Relaxed structures from a DFT study of S substituting for Co at the Σ5 (310)[001] symmetric tilt grain boundary in fluorite CoSi2

They can include metastable forms and reference structures, such as a clean host or a free molecule. Learned potentials proposed many of the starting structures, and made any amorphous part.

A periodic cell (Co57SSi116), relaxed in r2SCAN with the first 30 atoms held:
174
Lattice="10.6311 0 0 0 8.4046 0 0 0 24.8159" pbc="T T T"
Co 2.725 0.786 0.029
Si 3.656 7.072 0.006
Co 8.019 0.847 0.064
Si 0.061 6.964 0.959
Si 1.296 2.67 1.147
Si 9.299 2.707 1.142
Si 6.72 2.503 1.173
Si 3.938 2.69 1.153
Co 5.468 6.508 1.215
Co 7.831 4.404 1.833
Si 4.041 0.046 1.969
Si 6.635 0.032 1.978
Si 9.235 0.237 1.963
Si 1.421 0.259 1.953
Co 2.629 4.325 1.968
Co 8.079 4.057 22.852
Si 1.355 8.123 22.975
Si 9.35 8.109 22.986
Si 1.401 2.174 23.518
Si 9.254 2.189 23.509
Co 5.449 6.568 23.541
Si 6.733 2.352 23.583
Si 3.936 2.537 23.591
Co 0.077 6.292 23.7
Co 10.608 3.738 24.37
Si 6.377 4.64 24.621
Co 4.04 4.792 24.641
Si 8.87 5.306 24.746
Si 1.798 5.151 24.792
Si 7.248 7.15 24.793
Co 5.316 1.775 2.718
Co 10.609 1.853 2.799
Si 1.357 5.994 2.817
Si 9.265 5.999 2.78
Si 3.975 5.968 2.868
Si 6.686 6.01 2.998
Si 6.621 3.481 3.648
Si 9.247 3.534 3.605
Co 2.657 7.716 3.629
Si 1.337 3.512 3.659
Si 3.984 3.472 3.665
Co 8.01 7.722 3.669
Co 10.601 5.191 4.448
Si 1.319 0.986 4.483
Si 3.999 0.983 4.488
Si 6.638 0.981 4.491
Si 9.318 0.999 4.504
Co 5.311 5.15 4.545
Co 2.652 2.648 5.337
Co 7.975 2.67 5.308
Si 1.322 6.864 5.319
Si 3.989 6.865 5.324
Si 6.655 6.865 5.366
Si 9.306 6.871 5.361
Co 0.007 0.147 6.163
Co 5.324 0.144 6.178
Si 3.965 4.327 6.184
Si 6.671 4.343 6.187
Si 1.319 4.356 6.155
Si 9.304 4.351 6.164
Si 1.318 1.831 7.029
Si 3.981 1.813 7.029
Si 6.664 1.82 7.017
Si 9.309 1.839 7.017
Co 2.657 6.034 7.007
Co 7.982 6.024 7.053
Co 5.337 3.513 7.839
Si 1.319 7.706 7.843
Si 4.003 7.694 7.84
Co 10.627 3.538 7.87
Si 6.647 7.705 7.861
Si 9.313 7.73 7.856
Co 2.63 0.938 8.721
Co 7.995 0.982 8.726
Si 1.344 5.203 8.685
Si 4.006 5.192 8.654
Si 6.669 5.164 8.713
Si 9.301 5.201 8.721
Si 1.349 2.678 9.524
Si 3.993 2.662 9.455
Si 6.64 2.67 9.521
Si 9.299 2.701 9.532
Co 0.008 6.938 9.553
Co 5.335 6.853 9.621
Si 3.954 0.095 10.309
Si 6.626 0.21 10.319
Co 2.741 4.342 10.355
Si 1.31 0.188 10.518
Si 9.338 0.24 10.496
Co 8.012 4.356 10.51
Si 1.316 5.981 11.123
Si 6.782 6.226 11.126
Si 9.274 6.197 11.137
Co 5.18 1.784 11.175
Si 3.918 6.067 11.185
Co 0.012 2.003 11.268
Si 1.652 3.281 12.194
Si 4.018 3.608 12.197
Co 10.347 4.569 12.185
Si 8.79 2.866 12.301
S 6.618 4.266 12.306
Si 3.359 1.149 12.4
Si 7.015 1.297 12.431
Co 2.514 7.474 12.482
Co 7.975 7.613 12.487
Si 0.026 1.433 13.377
Si 1.271 5.675 13.58
Si 3.902 5.869 13.566
Si 9.297 5.888 13.614
Co 5.156 1.677 13.653
Si 6.794 6.068 13.666
Co 2.749 4.005 14.235
Co 7.967 4.127 14.216
Si 6.561 0.021 14.448
Si 1.38 8.144 14.414
Si 9.228 8.227 14.418
Si 3.935 8.307 14.423
Co 5.301 6.62 15.147
Si 1.364 2.4 15.206
Si 9.23 2.434 15.181
Si 6.625 2.442 15.268
Co 0 6.568 15.267
Si 3.938 2.381 15.38
Si 1.372 4.876 16.035
Si 3.987 4.908 16.047
Si 9.249 4.898 16.047
Co 2.606 0.665 16.107
Co 7.966 0.727 16.077
Si 6.623 4.917 16.051
Co 10.612 3.222 16.82
Si 3.994 7.424 16.935
Si 6.617 7.441 16.919
Si 9.286 7.436 16.933
Co 5.307 3.258 16.954
Si 1.309 7.398 16.953
Co 2.673 5.727 17.732
Co 7.938 5.748 17.725
Si 1.296 1.546 17.755
Si 3.979 1.536 17.772
Si 6.628 1.556 17.766
Si 9.299 1.553 17.753
Si 1.319 4.045 18.544
Si 9.282 4.051 18.539
Si 3.979 4.067 18.629
Si 6.633 4.084 18.619
Co 5.312 8.265 18.617
Co 10.622 8.268 18.602
Co 2.643 2.371 19.428
Co 7.963 2.392 19.438
Si 1.34 6.574 19.432
Si 9.284 6.578 19.416
Si 3.979 6.579 19.468
Si 6.652 6.59 19.467
Si 9.287 0.705 20.241
Co 10.606 4.873 20.21
Si 1.352 0.669 20.258
Si 3.998 0.719 20.305
Si 6.633 0.718 20.287
Co 5.305 4.896 20.335
Si 1.271 3.163 21.068
Si 3.917 3.244 21.11
Si 6.684 3.248 21.123
Si 9.326 3.177 21.09
Co 2.668 7.438 21.177
Co 8.02 7.463 21.16
Si 1.311 5.74 21.847
Si 6.729 5.707 21.901
Si 9.33 5.726 21.914
Co 10.628 1.368 21.964
Co 5.311 1.627 22.038
Si 3.954 5.66 22.061
Co 2.453 4.041 22.778
Si 4.027 8.316 22.784
Si 6.654 8.319 22.754

A periodic cell (Co57SSi116), relaxed in r2SCAN with the first 30 atoms held:
174
Lattice="10.6311 0 0 0 8.4046 0 0 0 24.8159" pbc="T T T"
Co 2.725 0.786 0.029
Si 3.656 7.072 0.006
Co 8.019 0.847 0.064
Si 0.061 6.964 0.959
Si 1.296 2.67 1.147
Si 9.299 2.707 1.142
Si 6.72 2.503 1.173
Si 3.938 2.69 1.153
Co 5.468 6.508 1.215
Co 7.831 4.404 1.833
Si 4.041 0.046 1.969
Si 6.635 0.032 1.978
Si 9.235 0.237 1.963
Si 1.421 0.259 1.953
Co 2.629 4.325 1.968
Co 8.079 4.057 22.852
Si 1.355 8.123 22.975
Si 9.35 8.109 22.986
Si 1.401 2.174 23.518
Si 9.254 2.189 23.509
Co 5.449 6.568 23.541
Si 6.733 2.352 23.583
Si 3.936 2.537 23.591
Co 0.077 6.292 23.7
Co 10.608 3.738 24.37
Si 6.377 4.64 24.621
Co 4.04 4.792 24.641
Si 8.87 5.306 24.746
Si 1.798 5.151 24.792
Si 7.248 7.15 24.793
Co 5.315 1.764 2.713
Co 10.607 1.845 2.798
Si 1.343 5.973 2.813
Si 9.268 5.978 2.774
Si 3.979 5.952 2.865
Si 6.675 5.989 2.996
Si 6.618 3.459 3.644
Si 9.229 3.509 3.606
Co 2.652 7.689 3.623
Si 3.983 3.449 3.657
Si 1.346 3.485 3.653
Co 8.005 7.698 3.662
Co 10.597 5.147 4.446
Si 1.31 0.949 4.472
Si 4.003 0.943 4.479
Si 6.622 0.939 4.489
Si 9.313 0.967 4.486
Co 5.305 5.115 4.547
Co 2.661 2.603 5.32
Co 7.953 2.621 5.299
Si 1.327 6.809 5.311
Si 3.969 6.817 5.326
Si 9.291 6.814 5.338
Si 6.651 6.826 5.359
Co 10.62 0.085 6.149
Si 1.304 4.29 6.14
Co 5.31 0.086 6.171
Si 3.967 4.269 6.185
Si 6.652 4.283 6.193
Si 9.308 4.281 6.159
Si 1.344 1.729 6.968
Si 9.263 1.743 6.977
Si 3.982 1.751 7.015
Si 6.641 1.761 7.024
Co 2.648 5.953 7.015
Co 7.973 5.962 7.026
Si 1.306 7.629 7.801
Si 4.009 7.606 7.844
Si 9.295 7.654 7.817
Co 0.013 3.393 7.857
Co 5.319 3.458 7.86
Si 6.605 7.613 7.869
Co 2.643 0.859 8.708
Co 7.936 0.889 8.741
Si 1.331 5.106 8.662
Si 3.945 5.089 8.703
Si 6.689 5.091 8.707
Si 9.308 5.104 8.658
Si 1.429 2.622 9.376
Si 3.98 2.594 9.448
Si 9.218 2.61 9.369
Co 10.623 6.796 9.492
Si 6.607 2.635 9.588
Co 5.304 6.724 9.629
Si 4.007 0.052 10.358
Si 6.555 0.055 10.387
Co 8.119 4.207 10.409
Si 1.484 8.278 10.371
Si 9.092 8.288 10.374
Co 2.602 4.184 10.469
S 10.602 1.3 11.142
Si 1.31 5.955 11.123
Si 9.272 6.005 11.132
Co 5.175 1.828 11.171
Si 6.674 5.791 11.193
Si 3.885 5.977 11.169
Co 10.595 4.582 12.261
Si 3.322 1.244 12.391
Si 7.019 1.347 12.401
Co 6.517 3.643 12.363
Si 4.255 3.788 12.351
Co 2.57 7.519 12.375
Co 7.927 7.598 12.371
Si 1.856 3.211 12.509
Si 8.703 3.332 12.52
Si 10.536 1.937 13.314
Co 5.169 1.827 13.626
Si 1.338 5.803 13.613
Si 6.667 5.82 13.577
Si 9.269 5.873 13.623
Si 3.905 5.984 13.593
Si 1.344 8.313 14.26
Si 9.257 8.323 14.252
Si 3.979 0.005 14.396
Si 6.591 0.001 14.377
Co 2.812 4.157 14.358
Co 7.942 4.23 14.472
Co 0.013 6.72 15.21
Co 5.306 6.715 15.154
Si 6.615 2.535 15.262
Si 1.399 2.567 15.259
Si 9.217 2.58 15.329
Si 3.983 2.492 15.402
Co 2.579 0.773 16.011
Co 8.009 0.79 15.981
Si 1.382 5.021 16.073
Si 4.029 5.012 16.118
Si 6.609 5.027 16.14
Si 9.292 5.046 16.107
Co 0.025 3.35 16.89
Si 1.333 7.493 16.925
Si 3.985 7.528 16.909
Si 6.644 7.53 16.892
Si 9.298 7.519 16.909
Co 5.324 3.314 17
Si 1.315 1.621 17.747
Si 6.667 1.604 17.732
Si 9.317 1.626 17.733
Si 3.97 1.593 17.753
Co 2.69 5.842 17.765
Co 7.953 5.863 17.777
Si 1.368 4.135 18.583
Si 3.978 4.141 18.643
Si 9.273 4.133 18.567
Si 6.662 4.158 18.633
Co 0.006 8.336 18.586
Co 5.322 8.337 18.593
Co 2.659 2.418 19.427
Co 7.976 2.434 19.427
Si 1.336 6.64 19.444
Si 9.318 6.648 19.437
Si 4.006 6.651 19.485
Si 6.642 6.658 19.486
Si 9.29 0.746 20.234
Co 10.619 4.917 20.229
Si 1.368 0.716 20.253
Si 4.006 0.757 20.303
Si 6.643 0.763 20.283
Co 5.314 4.944 20.346
Si 1.276 3.189 21.072
Si 9.335 3.206 21.09
Si 3.932 3.276 21.115
Si 6.686 3.274 21.12
Co 2.673 7.477 21.182
Co 8.027 7.502 21.165
Si 6.748 5.737 21.906
Si 9.323 5.747 21.922
Si 1.331 5.77 21.857
Co 0 1.381 21.962
Co 5.316 1.645 22.035
Si 3.946 5.687 22.064
Co 2.455 4.05 22.781
Si 4.032 8.335 22.792
Si 6.652 8.332 22.759

A periodic cell (Co57SSi116), relaxed in r2SCAN with the first 30 atoms held:
174
Lattice="10.6311 0 0 0 8.4046 0 0 0 24.8159" pbc="T T T"
Co 2.725 0.786 0.029
Si 3.656 7.072 0.006
Co 8.019 0.847 0.064
Si 0.061 6.964 0.959
Si 1.296 2.67 1.147
Si 9.299 2.707 1.142
Si 6.72 2.503 1.173
Si 3.938 2.69 1.153
Co 5.468 6.508 1.215
Co 7.831 4.404 1.833
Si 4.041 0.046 1.969
Si 6.635 0.032 1.978
Si 9.235 0.237 1.963
Si 1.421 0.259 1.953
Co 2.629 4.325 1.968
Co 8.079 4.057 22.852
Si 1.355 8.123 22.975
Si 9.35 8.109 22.986
Si 1.401 2.174 23.518
Si 9.254 2.189 23.509
Co 5.449 6.568 23.541
Si 6.733 2.352 23.583
Si 3.936 2.537 23.591
Co 0.077 6.292 23.7
Co 10.608 3.738 24.37
Si 6.377 4.64 24.621
Co 4.04 4.792 24.641
Si 8.87 5.306 24.746
Si 1.798 5.151 24.792
Si 7.248 7.15 24.793
Co 5.313 1.772 2.715
Co 10.604 1.849 2.799
Si 1.351 5.987 2.809
Si 9.256 5.996 2.767
Si 3.971 5.966 2.862
Si 6.678 6.001 2.996
Si 1.329 3.507 3.645
Si 6.611 3.477 3.642
Si 9.234 3.526 3.604
Co 2.647 7.71 3.622
Si 3.98 3.466 3.655
Co 8.002 7.716 3.665
Co 10.59 5.183 4.429
Si 1.3 0.969 4.483
Si 3.986 0.974 4.475
Si 6.623 0.966 4.488
Si 9.305 0.994 4.496
Co 5.298 5.141 4.541
Co 2.642 2.638 5.315
Co 7.951 2.654 5.3
Si 3.967 6.85 5.316
Si 1.304 6.854 5.307
Si 9.296 6.851 5.345
Si 6.637 6.858 5.355
Si 1.304 4.345 6.124
Si 9.283 4.34 6.142
Co 5.297 0.125 6.163
Co 10.606 0.12 6.166
Si 3.943 4.317 6.172
Si 6.653 4.331 6.184
Si 1.303 1.798 6.974
Si 3.959 1.79 7.006
Si 6.63 1.801 7.016
Si 9.264 1.802 7.008
Co 2.63 6.023 6.997
Co 7.97 6.023 7.021
Co 5.303 3.493 7.824
Co 10.621 3.509 7.814
Si 3.98 7.672 7.831
Si 1.276 7.681 7.852
Si 6.601 7.669 7.862
Si 9.287 7.706 7.878
Si 1.312 5.196 8.635
Co 2.608 0.915 8.691
Co 7.915 0.934 8.726
Si 3.964 5.156 8.653
Si 6.639 5.157 8.661
Si 9.304 5.183 8.683
Si 1.289 2.605 9.406
Si 3.941 2.646 9.41
Si 9.221 2.647 9.415
Si 6.597 2.687 9.57
Co 5.294 6.803 9.606
Co 10.616 6.898 9.605
Si 3.954 0.09 10.291
Co 2.682 4.302 10.348
Co 8.012 4.336 10.333
Si 6.581 0.094 10.362
Si 1.263 0.239 10.481
Si 9.222 0.173 10.489
Si 1.365 6.15 11.114
Co 5.14 1.857 11.151
Co 10.468 1.967 11.195
Si 6.646 5.887 11.187
Si 3.924 6.011 11.162
Si 9.196 6.1 11.16
S 0.879 3.883 11.472
Si 8.746 3.265 12.269
Co 6.53 3.624 12.297
Si 4.253 3.773 12.336
Si 3.449 1.097 12.401
Si 6.969 1.344 12.397
Co 7.851 7.642 12.429
Co 2.598 7.452 12.463
Si 1.899 2.728 12.898
Si 10.511 1.382 13.338
Si 9.293 5.819 13.518
Co 5.197 1.814 13.647
Si 6.687 5.721 13.579
Si 1.402 5.825 13.64
Si 3.954 5.917 13.609
Co 8.072 4.091 14.329
Co 2.783 4.113 14.357
Si 1.403 8.209 14.377
Si 9.151 8.167 14.392
Si 6.591 8.379 14.399
Si 4.021 8.369 14.46
Si 9.292 2.408 15.234
Co 0.001 6.567 15.2
Co 5.343 6.642 15.166
Si 1.378 2.436 15.293
Si 6.672 2.477 15.265
Si 3.992 2.44 15.421
Co 2.631 0.711 16.084
Co 7.976 0.715 16.067
Si 1.384 4.923 16.094
Si 6.68 4.939 16.068
Si 9.299 4.908 16.072
Si 4.038 4.96 16.125
Co 0.031 3.232 16.872
Si 1.321 7.423 16.92
Si 6.642 7.445 16.929
Si 9.315 7.436 16.915
Si 4.017 7.452 16.944
Co 5.353 3.282 16.982
Si 9.311 1.56 17.745
Si 1.334 1.544 17.788
Si 4.005 1.558 17.784
Si 6.658 1.562 17.76
Co 2.686 5.78 17.77
Co 7.976 5.769 17.754
Si 1.354 4.072 18.576
Si 3.993 4.089 18.638
Si 6.67 4.102 18.637
Si 9.303 4.059 18.557
Co 0.006 8.271 18.586
Co 5.331 8.282 18.624
Co 2.666 2.383 19.443
Co 7.984 2.394 19.445
Si 1.345 6.595 19.449
Si 9.31 6.593 19.434
Si 4.003 6.602 19.49
Si 6.667 6.604 19.473
Si 9.306 0.705 20.236
Co 10.622 4.883 20.23
Si 1.362 0.677 20.261
Si 4.012 0.726 20.313
Si 6.649 0.729 20.295
Co 5.322 4.907 20.341
Si 1.282 3.165 21.076
Si 9.339 3.181 21.097
Si 3.933 3.256 21.119
Si 6.695 3.251 21.125
Co 2.678 7.45 21.187
Co 8.03 7.473 21.167
Si 6.739 5.717 21.906
Si 9.332 5.73 21.922
Si 1.327 5.751 21.859
Co 0.001 1.371 21.965
Co 5.318 1.631 22.041
Si 3.959 5.667 22.061
Co 2.458 4.043 22.782
Si 4.033 8.324 22.793
Si 6.658 8.322 22.759

A periodic cell (Co57SSi116), relaxed in r2SCAN with the first 30 atoms held:
174
Lattice="10.6311 0 0 0 8.4046 0 0 0 24.8159" pbc="T T T"
Co 2.725 0.786 0.029
Si 3.656 7.072 0.006
Co 8.019 0.847 0.064
Si 0.061 6.964 0.959
Si 1.296 2.67 1.147
Si 9.299 2.707 1.142
Si 6.72 2.503 1.173
Si 3.938 2.69 1.153
Co 5.468 6.508 1.215
Co 7.831 4.404 1.833
Si 4.041 0.046 1.969
Si 6.635 0.032 1.978
Si 9.235 0.237 1.963
Si 1.421 0.259 1.953
Co 2.629 4.325 1.968
Co 8.079 4.057 22.852
Si 1.355 8.123 22.975
Si 9.35 8.109 22.986
Si 1.401 2.174 23.518
Si 9.254 2.189 23.509
Co 5.449 6.568 23.541
Si 6.733 2.352 23.583
Si 3.936 2.537 23.591
Co 0.077 6.292 23.7
Co 10.608 3.738 24.37
Si 6.377 4.64 24.621
Co 4.04 4.792 24.641
Si 8.87 5.306 24.746
Si 1.798 5.151 24.792
Si 7.248 7.15 24.793
Co 5.317 1.776 2.719
Co 10.605 1.856 2.798
Si 1.357 5.999 2.811
Si 9.258 6.004 2.772
Si 3.969 5.973 2.862
Si 6.688 6.013 2.996
Si 1.329 3.516 3.645
Si 6.617 3.485 3.649
Si 9.242 3.54 3.609
Co 2.653 7.721 3.628
Si 3.988 3.478 3.651
Co 8.004 7.73 3.669
Co 10.6 5.204 4.439
Si 1.316 0.997 4.479
Si 3.994 0.988 4.479
Si 6.635 0.989 4.5
Si 9.303 1.015 4.5
Co 5.304 5.157 4.539
Co 2.656 2.665 5.332
Co 7.964 2.683 5.323
Si 1.316 6.885 5.317
Si 3.981 6.877 5.322
Si 6.637 6.881 5.361
Si 9.306 6.885 5.353
Si 1.323 4.373 6.108
Co 5.306 0.157 6.186
Co 10.622 0.171 6.163
Si 3.967 4.333 6.165
Si 6.653 4.352 6.197
Si 9.297 4.369 6.159
Si 1.318 1.839 6.987
Si 3.983 1.832 7
Si 6.653 1.83 7.045
Si 9.285 1.849 7.03
Co 2.653 6.051 7.037
Co 7.965 6.053 7.029
Si 1.322 7.782 7.833
Co 5.32 3.528 7.885
Co 0.037 3.562 7.855
Si 3.982 7.748 7.86
Si 6.622 7.712 7.884
Si 9.286 7.753 7.852
Si 1.205 5.324 8.541
Si 4.081 5.251 8.547
Si 6.707 5.169 8.708
Si 9.285 5.229 8.679
Co 2.625 1.015 8.753
Co 7.952 0.978 8.77
Si 4.087 2.561 9.432
Si 1.202 2.578 9.472
Si 9.288 2.672 9.485
Co 0.004 6.962 9.532
Co 5.302 6.797 9.632
Si 6.639 2.72 9.656
Si 3.94 0.094 10.364
Si 6.604 0.103 10.377
Co 8.094 4.342 10.39
S 2.755 4.426 10.384
Si 1.274 0.232 10.534
Si 9.292 0.248 10.534
Si 9.215 6.173 11.122
Co 5.146 1.839 11.2
Si 6.688 5.886 11.216
Si 1.174 6.159 11.187
Co 10.607 2.083 11.283
Si 4.027 6.172 11.28
Co 10.501 4.641 12.171
Co 6.573 3.564 12.326
Si 3.371 1.213 12.429
Si 7.018 1.26 12.415
Si 8.788 3.135 12.352
Co 2.544 7.511 12.377
Co 7.946 7.576 12.433
Si 1.616 2.981 12.629
Si 4.393 3.482 12.835
Si 10.535 1.36 13.356
Si 1.271 5.735 13.6
Si 6.663 5.652 13.587
Si 9.253 5.816 13.614
Si 3.86 5.896 13.598
Co 5.27 1.612 13.691
Co 2.692 4.111 14.293
Co 8.051 4.048 14.379
Si 1.382 8.15 14.367
Si 9.171 8.147 14.408
Si 3.993 8.289 14.433
Si 6.615 8.258 14.404
Si 1.361 2.398 15.19
Si 9.271 2.361 15.248
Co 5.299 6.551 15.161
Si 3.965 2.421 15.335
Si 6.665 2.403 15.296
Co 10.618 6.585 15.268
Co 2.622 0.679 16.047
Co 7.968 0.657 16.087
Si 1.347 4.896 16.085
Si 3.986 4.895 16.105
Si 6.658 4.884 16.083
Si 9.294 4.881 16.092
Co 0.028 3.182 16.856
Si 1.329 7.403 16.942
Si 3.996 7.415 16.928
Si 6.61 7.395 16.919
Co 5.316 3.234 16.956
Si 9.299 7.401 16.959
Si 1.334 1.512 17.765
Si 3.982 1.519 17.756
Si 6.639 1.527 17.765
Si 9.304 1.527 17.754
Co 2.673 5.735 17.764
Co 7.955 5.731 17.763
Si 9.3 4.025 18.549
Si 1.338 4.032 18.566
Si 3.986 4.056 18.633
Si 6.64 4.062 18.623
Co 5.31 8.247 18.617
Co 0.005 8.252 18.607
Co 2.66 2.353 19.435
Co 7.971 2.37 19.443
Si 1.343 6.57 19.448
Si 9.296 6.57 19.438
Si 3.987 6.57 19.483
Si 6.654 6.578 19.474
Si 9.299 0.69 20.246
Co 10.615 4.862 20.221
Si 1.359 0.66 20.265
Si 4.008 0.707 20.308
Si 6.632 0.706 20.29
Co 5.312 4.883 20.339
Si 1.281 3.152 21.069
Si 3.922 3.238 21.114
Si 6.693 3.237 21.124
Si 9.329 3.169 21.092
Co 2.674 7.433 21.185
Co 8.02 7.46 21.167
Si 1.316 5.738 21.855
Si 6.73 5.703 21.902
Si 9.333 5.721 21.917
Co 0 1.367 21.966
Co 5.315 1.624 22.041
Si 3.959 5.656 22.062
Co 2.456 4.037 22.779
Si 4.03 8.316 22.788
Si 6.656 8.319 22.758

A periodic cell (Co57SSi116), relaxed in r2SCAN with the first 30 atoms held:
174
Lattice="10.6311 0 0 0 8.4046 0 0 0 24.8159" pbc="T T T"
Co 2.725 0.786 0.029
Si 3.656 7.072 0.006
Co 8.019 0.847 0.064
Si 0.061 6.964 0.959
Si 1.296 2.67 1.147
Si 9.299 2.707 1.142
Si 6.72 2.503 1.173
Si 3.938 2.69 1.153
Co 5.468 6.508 1.215
Co 7.831 4.404 1.833
Si 4.041 0.046 1.969
Si 6.635 0.032 1.978
Si 9.235 0.237 1.963
Si 1.421 0.259 1.953
Co 2.629 4.325 1.968
Co 8.079 4.057 22.852
Si 1.355 8.123 22.975
Si 9.35 8.109 22.986
Si 1.401 2.174 23.518
Si 9.254 2.189 23.509
Co 5.449 6.568 23.541
Si 6.733 2.352 23.583
Si 3.936 2.537 23.591
Co 0.077 6.292 23.7
Co 10.608 3.738 24.37
Si 6.377 4.64 24.621
Co 4.04 4.792 24.641
Si 8.87 5.306 24.746
Si 1.798 5.151 24.792
Si 7.248 7.15 24.793
Co 5.31 1.776 2.719
Co 10.603 1.857 2.796
Si 1.354 5.997 2.814
Si 9.255 6.007 2.771
Si 3.96 5.977 2.864
Si 6.683 6.013 2.996
Si 6.604 3.488 3.638
Si 9.239 3.54 3.6
Co 2.649 7.724 3.627
Si 1.32 3.522 3.653
Si 3.974 3.475 3.664
Co 7.997 7.728 3.671
Co 10.589 5.209 4.442
Si 1.308 0.996 4.485
Si 3.974 0.996 4.492
Si 6.622 0.983 4.49
Si 9.3 1.014 4.494
Co 5.295 5.159 4.537
Co 2.631 2.667 5.341
Co 7.949 2.683 5.312
Si 1.305 6.886 5.321
Si 3.965 6.872 5.332
Si 6.626 6.886 5.358
Si 9.29 6.892 5.353
Si 9.276 4.368 6.117
Co 5.293 0.158 6.184
Co 10.614 0.172 6.167
Si 6.633 4.346 6.173
Si 1.294 4.37 6.151
Si 3.935 4.351 6.179
Si 3.936 1.821 7.04
Si 6.621 1.839 6.987
Si 1.294 1.854 7.029
Si 9.278 1.855 7.001
Co 2.627 6.048 7.022
Co 7.95 6.053 7.06
Si 9.271 7.808 7.848
Co 5.28 3.534 7.863
Co 10.584 3.569 7.876
Si 1.288 7.733 7.852
Si 3.962 7.716 7.854
Si 6.615 7.753 7.872
Si 9.436 5.344 8.511
Si 6.533 5.236 8.574
Co 2.59 0.961 8.746
Si 1.336 5.231 8.697
Si 3.908 5.181 8.698
Co 7.947 1.041 8.767
Si 6.445 2.54 9.461
Si 9.363 2.623 9.494
Si 1.305 2.697 9.543
Si 3.891 2.698 9.496
Co 5.304 6.812 9.61
Co 10.577 6.955 9.564
Si 3.943 0.115 10.345
Si 6.608 0.105 10.365
S 7.806 4.358 10.445
Si 1.258 0.271 10.534
Co 2.587 4.354 10.462
Si 9.262 0.247 10.555
Co 5.218 1.833 11.142
Si 1.379 6.205 11.129
Si 3.887 6.078 11.181
Si 9.342 6.17 11.199
Co 10.551 2.078 11.308
Si 6.492 6.073 11.309
Co 0.146 4.633 12.089
Co 6.704 3.638 12.169
Si 4.285 3.747 12.19
Si 1.815 3.021 12.319
Si 3.437 1.252 12.413
Si 7.022 1.308 12.404
Co 7.931 7.533 12.399
Co 2.636 7.568 12.473
Si 8.992 3.14 12.605
Si 0.008 1.345 13.372
Co 5.231 1.896 13.625
Si 1.398 5.729 13.601
Si 6.738 5.71 13.621
Si 9.376 5.679 13.603
Si 3.949 5.899 13.582
Co 2.826 3.991 14.241
Co 8 4.068 14.413
Si 1.445 8.139 14.412
Si 9.237 8.104 14.377
Si 4.04 8.368 14.402
Si 6.63 8.354 14.383
Co 5.344 6.62 15.142
Si 1.408 2.383 15.19
Si 9.3 2.378 15.22
Co 0.055 6.529 15.246
Si 6.671 2.415 15.332
Si 3.994 2.392 15.415
Co 8.005 0.666 16.047
Si 1.423 4.85 16.04
Co 2.673 0.666 16.09
Si 4.038 4.91 16.073
Si 6.655 4.918 16.116
Si 9.308 4.878 16.103
Co 0.052 3.187 16.838
Si 1.353 7.396 16.939
Si 4.033 7.412 16.933
Si 6.654 7.413 16.921
Si 9.339 7.401 16.92
Co 5.339 3.247 16.997
Si 9.328 1.528 17.741
Co 2.702 5.726 17.739
Si 1.353 1.516 17.756
Si 4.012 1.523 17.793
Si 6.673 1.525 17.758
Co 7.985 5.747 17.769
Si 9.326 4.026 18.542
Si 1.353 4.038 18.559
Si 3.998 4.062 18.644
Si 6.671 4.08 18.642
Co 5.343 8.25 18.619
Co 0.026 8.254 18.593
Co 2.667 2.359 19.441
Co 7.993 2.373 19.435
Si 1.365 6.564 19.434
Si 9.32 6.58 19.437
Si 4.001 6.574 19.476
Si 6.674 6.582 19.48
Si 9.315 0.688 20.234
Co 10.63 4.864 20.22
Si 1.367 0.661 20.265
Si 4.021 0.705 20.307
Si 6.652 0.713 20.293
Co 5.323 4.888 20.345
Si 1.286 3.152 21.072
Si 3.931 3.241 21.118
Si 6.704 3.236 21.121
Si 9.34 3.171 21.092
Co 2.681 7.434 21.181
Co 8.034 7.463 21.168
Si 1.324 5.742 21.855
Si 6.739 5.707 21.907
Si 9.341 5.719 21.916
Co 0.002 1.367 21.965
Co 5.319 1.624 22.04
Si 3.963 5.655 22.063
Co 2.459 4.038 22.781
Si 4.031 8.317 22.787
Si 6.661 8.318 22.756
